Relaxed point defects in Cu2CdSnSe2S2 (C2)

Each is one defect in a periodic cell, named by the atoms that it adds and removes. Nearby atoms may have rearranged, and its site needn't be the most stable one. Unless it was free, the lattice is the bulk crystal's, which may come from another functional.

One interstitial Si atom (Cd6Cu12S12Se12SiSn6, charge +2), loosely relaxed in r2SCAN:
49
Lattice="3.6806 -8.5585 5.1123 3.6806 8.5585 5.1123 -5.1536 0 10.2182" pbc="T T T"
S 0.681 -1.491 1.996
Cu 1.203 -0.054 3.666
Se -0.49 1.47 4.524
Cd 3.684 2.791 5.174
Se 1.528 -1.378 5.677
Se 1.512 4.33 5.74
Cu -0.199 -2.898 6.502
Cu -0.242 2.806 6.537
S 4.094 -4.1 7.142
S -1.884 -1.489 7.101
S 4.342 1.382 7.139
Sn 2.347 0.046 7.637
Sn 2.239 -5.719 7.716
Sn 2.353 5.798 7.693
S 0.338 -4.294 8.198
S 0.356 1.367 8.178
Cu -1.298 -0.078 8.767
Cu 4.869 2.853 8.783
Cu 4.888 -2.659 8.908
Se -3.109 1.379 9.529
Se 3.138 4.327 9.621
Se 3.099 -1.287 9.696
Cd 1.064 -2.908 10.206
Cd 1.087 2.773 10.16
Cd 1.084 8.516 10.24
Cd 7.293 -0.031 10.289
Se -0.987 4.433 10.692
Se -1.035 -1.408 10.78
Se 5.219 1.505 10.786
Cu -2.267 2.544 11.39
Cu -2.777 -2.904 11.638
Cu 3.49 0.048 11.704
S 1.777 -4.311 12.215
S 1.77 1.449 12.224
Sn -0.213 -5.632 12.745
Sn -0.145 0.016 12.696
Sn -0.178 5.779 12.824
Si -2.684 4.115 13.094
S -2.229 -4.356 13.297
S 4.046 -1.425 13.324
S -2.198 1.296 13.296
Cu 2.285 -2.786 13.79
Cu 2.358 2.839 13.917
Se 0.594 -1.328 14.73
Se 0.626 4.307 14.765
Cd -1.547 -2.768 15.12
Se 2.687 1.484 15.903
Cu 0.907 0.041 16.722
S 1.485 -1.362 18.394

One interstitial Si atom (Cd6Cu12S12Se12SiSn6, charge +4), loosely relaxed in r2SCAN:
49
Lattice="3.6806 -8.5585 5.1123 3.6806 8.5585 5.1123 -5.1536 0 10.2182" pbc="T T T"
S 0.693 -1.458 2.212
Cu 1.319 0.036 3.797
Se -0.448 1.451 4.639
Cd 3.68 2.815 5.112
Se 1.608 4.313 5.712
Se 1.517 -1.321 5.773
Cu -0.219 -2.82 6.571
Cu -0.173 2.851 6.557
S 4.211 -4.542 6.813
S -1.93 -1.457 7.113
S 4.391 1.406 7.113
Sn 2.391 0.126 7.698
Sn 2.401 5.681 7.726
Sn 2.203 -5.686 7.956
S 0.301 -4.247 8.223
S 0.37 1.416 8.225
Cu -0.94 -0.307 8.724
Cu 4.795 2.873 8.733
Cu 5.234 -2.515 9.257
Se 3.2 -1.371 9.616
Se -3.314 1.497 9.648
Se 3.213 4.326 9.728
Cd 1.105 -2.854 10.217
Cd 1.109 2.81 10.215
Cd 1.106 8.488 10.216
Se -0.996 4.327 10.702
Se -0.992 -1.378 10.818
Se 5.544 1.506 10.794
Cu -3.041 -2.501 11.165
Cu 3.169 -0.283 11.704
Cu -2.55 2.851 11.71
S 1.906 -4.231 12.225
S 1.842 1.425 12.213
Sn 0.021 -5.695 12.484
Sn -0.175 0.124 12.729
Sn -0.187 5.685 12.704
S 4.152 -1.448 13.31
S -2.175 1.391 13.338
S -1.975 -4.537 13.629
Cu 2.436 -2.795 13.87
Cu 2.369 2.85 13.895
Se 0.697 -1.312 14.663
Se 0.595 4.318 14.722
Si -1.459 -5.765 15.329
Cd -1.464 -2.477 15.335
Cd -1.47 7.985 15.322
Se 2.66 1.444 15.807
Cu 0.88 0.036 16.645
S 1.51 -1.467 18.222

One interstitial Si atom (Cd6Cu12S12Se12SiSn6), loosely relaxed in r2SCAN:
49
Lattice="3.6806 -8.5585 5.1123 3.6806 8.5585 5.1123 -5.1536 0 10.2182" pbc="T T T"
Cd 0.108 0.155 0.221
S 0.784 -1.435 2.072
Cu 1.375 -0.007 3.741
Se -0.42 1.432 4.566
Cd -2.461 -0.13 5.145
Se 1.779 -1.393 5.697
Se 1.62 4.331 5.726
Cu 0.049 -2.905 6.511
Cu -0.108 2.805 6.55
S 4.331 -4.503 7.124
S -1.634 -1.5 7.081
S 4.429 1.599 7.059
Sn 2.346 -5.75 7.734
Sn 2.597 0.047 7.656
Sn 2.448 5.817 7.655
S 0.451 -4.311 8.232
S 0.56 1.367 8.17
Cu -1.167 0.004 8.721
Cu 5.023 2.926 8.791
Cu 4.487 -3.092 8.926
Se -2.88 1.523 9.637
Se 3.263 4.384 9.608
Se 3.053 -1.343 9.791
Cd 1.164 2.866 10.132
Cd 1.011 -2.917 10.286
Se -1.034 -1.343 10.74
Se 5.245 1.527 10.812
Se -0.903 4.36 10.786
Cu -2.715 -2.87 11.63
Cu 3.531 0.043 11.718
Cu -2.641 2.865 11.651
S 1.868 -4.337 12.219
S 1.845 1.492 12.182
Sn -0.141 0.137 12.61
Sn -0.044 5.867 12.702
Sn -0.105 -5.66 12.807
S -2.076 -4.29 13.29
S 4.127 -1.438 13.32
S -2.118 1.405 13.298
Cu 2.437 -2.877 13.873
Cu 2.369 2.897 13.868
Se 0.684 -1.299 14.507
Se 0.669 4.386 14.699
Cd -1.431 2.914 15.22
Cd -1.304 -2.926 15.311
Se 2.845 1.512 15.854
Cu 1.034 0.169 16.514
S 0.168 -1.653 17.581
Si 1.906 -0.952 18.437

One interstitial Si atom (Cd6Cu12S12Se12SiSn6, charge -2), loosely relaxed in r2SCAN:
49
Lattice="3.6806 -8.5585 5.1123 3.6806 8.5585 5.1123 -5.1536 0 10.2182" pbc="T T T"
Cd 0.077 0.196 0.361
S 0.692 -1.566 2.06
Cu 1.128 0.016 3.651
Se -0.617 1.531 4.4
Cd 3.46 2.794 4.85
Se 1.725 -1.505 5.564
Se 1.485 4.308 5.745
Cu -0.341 2.829 6.428
Cu -0.052 -2.945 6.514
S -1.759 -1.5 6.998
S 4.111 1.605 7.05
Sn 2.437 -5.316 7.482
Sn 2.327 -0.014 7.535
Sn 2.378 5.678 7.698
S 0.368 1.353 8.039
S 0.172 -4.455 8.195
S 6.101 -0.863 8.653
Cu -1.345 0.014 8.66
Cu 5.013 2.772 8.829
Cu 4.641 -2.679 9.176
Se -3.033 1.531 9.619
Se 3.27 4.272 9.636
Se 2.768 -1.363 9.67
Cd 0.712 -2.993 10.145
Cd 1.521 2.318 10.127
Cd 1.12 8.5 10.153
Se -0.458 3.973 10.544
Se -1.22 -1.334 10.642
Se 5.159 1.461 10.879
Cu -2.36 2.903 11.532
Cu -2.743 -2.943 11.611
Cu 3.431 -0.058 11.649
S 1.737 -4.218 12.202
S 1.648 1.157 12.32
Sn 0.162 5.441 12.559
Sn -0.177 -5.622 12.771
Sn -0.384 -0.32 12.938
S -2.311 1.344 13.148
S 4.103 -1.489 13.265
S -2.151 -4.3 13.363
Cu 2.585 -3.02 13.947
Cu 2.229 2.633 13.896
Se 0.528 4.185 14.756
Se 1.051 -1.517 15.286
Cd -1.24 -2.993 15.413
Se 2.713 1.453 15.972
Cu 0.792 0.404 16.924
Si 1.482 -2.253 17.403
S 0.096 -3.874 17.496

One interstitial Si atom (Cd6Cu12S12Se12SiSn6, charge -1, atomic moments summing to 0.6 μB), loosely relaxed in r2SCAN:
49
Lattice="3.6806 -8.5585 5.1123 3.6806 8.5585 5.1123 -5.1536 0 10.2182" pbc="T T T"
S 0.924 -1.491 1.996
Cu 1.426 0.014 3.626
Se -0.291 1.512 4.559
Cd 3.534 -2.995 5.218
Cd -2.451 0.013 5.292
Se 1.528 -1.353 5.651
Se 1.676 4.371 5.726
Cu -0.127 -2.913 6.55
Cu -0.067 2.858 6.565
S 4.429 1.501 7.076
S 4.453 -4.356 7.158
S -1.766 -1.464 7.23
Sn 2.46 0.117 7.513
Sn 2.443 5.967 7.635
Sn 2.471 -5.694 7.716
S 0.538 -4.285 8.249
S 0.483 1.398 8.205
Cu 4.951 2.978 8.691
Cu 5.032 -2.883 8.798
Cu -1.193 0.006 8.864
Se 3.291 -1.281 9.429
Se 3.234 4.415 9.579
Se -2.996 1.434 9.693
Cd 1.133 2.952 10.111
Cd 1.318 -2.894 10.282
Cd -5.068 -0.094 10.301
Se 5.468 1.649 10.661
Se -0.774 -1.364 10.828
Se -0.979 4.341 10.859
Cu 3.57 0.322 11.301
Cu -2.525 -2.854 11.607
Cu -2.669 2.779 11.711
S 1.867 1.665 12.166
S 1.747 -4.527 12.265
S 2.645 -1.593 12.584
Sn -0.23 -5.783 12.828
Sn 0.152 -0.011 12.814
Sn -0.118 5.806 12.79
Si 4.48 -0.731 13.175
S -2.093 -4.282 13.297
S -1.953 1.321 13.29
Cu 2.476 2.926 13.945
Cu 1.891 -3.098 14.069
Se 0.691 4.378 14.749
Se 0.398 -1.396 14.991
Cd -1.434 2.864 15.236
Se 2.685 1.462 15.918
Cu 0.948 0.02 16.861
S 1.571 -1.444 18.476

One interstitial Si atom (Cd6Cu12S12Se12SiSn6, charge +1, atomic moments summing to 0.6 μB), loosely relaxed in r2SCAN:
49
Lattice="3.6806 -8.5585 5.1123 3.6806 8.5585 5.1123 -5.1536 0 10.2182" pbc="T T T"
Cd -0.004 -0.012 0.096
S 0.697 -1.483 2.025
Cu 1.239 -0.021 3.673
Se -0.531 1.434 4.501
Se 1.588 4.287 5.609
Se 1.49 -1.391 5.675
Cu -0.303 -2.876 6.503
Cu -0.194 2.815 6.467
S 4.039 -3.987 7.181
S -2.045 -1.571 7.16
S 4.33 1.382 7.183
Sn 2.326 0.035 7.623
Sn 2.248 -5.68 7.717
Sn 2.34 5.778 7.65
S 0.34 1.364 8.139
S 0.306 -4.297 8.169
Cu -1.339 -0.08 8.718
Cu 4.919 2.876 8.799
Cu 4.852 -2.529 8.912
Se -3.073 1.425 9.573
Se 3.174 4.335 9.609
Se 3.035 -1.25 9.73
Cd 1.151 2.736 10.13
Cd 1.046 -2.94 10.179
Cd 1.072 8.435 10.278
Se -0.903 4.347 10.592
Se -1.014 -1.403 10.742
Se 5.266 1.52 10.798
Cu -2.22 2.594 11.458
Cu -2.753 -2.86 11.644
Cu 3.534 0.086 11.715
S 1.806 -4.321 12.175
S 1.775 1.434 12.234
Sn -0.121 -0.038 12.701
Sn -0.179 -5.64 12.752
Sn -0.423 5.644 12.833
Si -2.83 4.09 13.239
S -2.189 -4.339 13.282
S 4.04 -1.413 13.305
S -2.129 1.273 13.301
Cu 2.332 -2.82 13.78
Cu 2.339 2.841 13.92
Se 0.636 -1.365 14.75
Se 0.634 4.312 14.795
Cd -1.551 -2.752 15.121
Cd -1.366 2.712 15.371
Se 2.711 1.487 15.901
Cu 0.907 0.086 16.709
S 1.445 -1.238 18.439

One interstitial Si atom (Cd6Cu12S12Se12SiSn6, charge +3, atomic moments summing to 0.7 μB), loosely relaxed in r2SCAN:
49
Lattice="3.6806 -8.5585 5.1123 3.6806 8.5585 5.1123 -5.1536 0 10.2182" pbc="T T T"
S 0.686 -1.434 2.195
Cu 1.309 0.063 3.788
Se -0.449 1.41 4.693
Cd 3.618 2.798 5.091
Se 1.551 -1.351 5.748
Se 1.572 4.306 5.734
Cu -0.233 -2.771 6.567
Cu -0.197 2.83 6.579
S 4.328 -4.528 6.741
S -1.963 -1.413 7.112
S 4.358 1.401 7.083
Sn 2.385 0.092 7.682
Sn 2.416 5.683 7.732
Sn 2.152 -5.6 7.989
S 0.137 -4.131 8.296
S 0.399 1.412 8.251
Cu -0.96 -0.282 8.731
Cu 4.797 2.799 8.763
Cu 5.21 -2.544 9.256
Se 3.197 -1.359 9.637
Se -3.296 1.468 9.611
Se 3.269 4.342 9.725
Cd 1.107 -2.852 10.234
Cd 1.196 2.805 10.213
Cd 1.101 8.518 10.196
Se 5.58 1.446 10.732
Se -0.911 4.308 10.686
Se -0.987 -1.37 10.826
Cu -3.039 -2.488 11.168
Cu -2.502 2.83 11.628
Cu 3.192 -0.254 11.72
S 1.906 -4.227 12.247
S 1.845 1.434 12.238
Sn 0.02 -5.691 12.488
Sn -0.172 0.124 12.731
Sn -0.174 5.676 12.691
S 4.158 -1.455 13.312
S -2.179 1.395 13.293
S -1.974 -4.566 13.624
Cu 2.44 -2.792 13.891
Cu 2.319 2.86 13.925
Se 0.715 -1.293 14.663
Se 0.529 4.319 14.747
Si -1.441 -5.786 15.34
Cd -1.498 7.984 15.285
Cd -1.411 -2.525 15.356
Se 2.643 1.449 15.821
Cu 0.881 0.042 16.67
S 1.489 -1.52 18.198
